Relaxed structures: P63/mmc NbSe2(0001) on Fm-3m Co(100)

3 cells of NbSe2(0001) on 5 of Co(100), with [11-20] along [001]; the film is strained by +1.0% and −2.8% in the plane and +0.7% along its normal. The learned potential PET-MAD placed the film on the substrate, for up to three pairs of terminations. DFT then relaxed up to 6 Å on each side of the interface, with the rest of the substrate held and the rest of the film rigid, and the same atoms of each slab alone.

The strained slab of P63/mmc NbSe2(0001) alone (6 Nb and 12 Se atoms), relaxed in r2SCAN+rVV10:
18
Lattice="2.4765 2.4765 0 -7.4294 4.953 0 0 0 23.04" pbc="T T F"
Se 0.215 3.692 6.713
Se -3.087 4.518 6.713
Se -6.389 5.343 6.713
Nb 1.602 2.304 8.394
Nb -1.7 3.13 8.394
Nb -5.002 3.955 8.394
Se 0.212 3.691 10.052
Se -3.09 4.516 10.052
Se -6.392 5.342 10.052
Se -0.36 1.793 12.989
Se -3.662 2.618 12.989
Se -4.487 5.92 12.989
Nb 1.555 2.353 14.647
Nb -1.747 3.178 14.647
Nb -5.049 4.003 14.647
Se -0.362 1.79 16.327
Se -3.664 2.615 16.327
Se -4.489 5.917 16.327
